Relaxed structures from a DFT study of gaseous MnH(CO)3; name: tricarbonylhydridomanganese

They can include metastable forms and fragments. An ion may have rearranged or come apart. Learned potentials proposed many of the starting structures.

The neutral form of MnH(CO)3 (3 C, 1 H, 1 Mn and 3 O atoms, triplet), relaxed in ωB97X-D3(BJ):
8
pbc="F F F"
Mn 0.131 -0.114 -0.141
H 1.075 -0.91 -1.165
C -1.011 0.858 1.101
O -1.674 1.428 1.821
C 1.005 1.337 -0.901
O 1.575 2.182 -1.408
C -0.409 -1.847 0.252
O -0.692 -2.934 0.441

The cation of MnH(CO)3 (3 C, 1 H, 1 Mn and 3 O atoms, charge +1, sextet), relaxed in ωB97X-D3(BJ):
8
pbc="F F F"
Mn 0 -0.363 -0.609
H -0.005 -1.201 -2.009
C -2.01 0.662 -0.033
O -3.016 1.109 0.142
C 1.51 1.405 -0.466
O 2.265 2.224 -0.503
C 0.502 -1.58 1.313
O 0.754 -2.254 2.165

The anion of MnH(CO)3 (3 C, 1 H, 1 Mn and 3 O atoms, charge -1, doublet), relaxed in ωB97X-D3(BJ):
8
pbc="F F F"
Mn 0.335 -0.211 -0.184
H 1.611 -1.014 -0.884
C -1.06 0.667 0.584
O -1.959 1.234 1.08
C 0.981 1.402 -0.756
O 1.344 2.45 -1.093
C -0.377 -1.783 0.422
O -0.874 -2.746 0.831
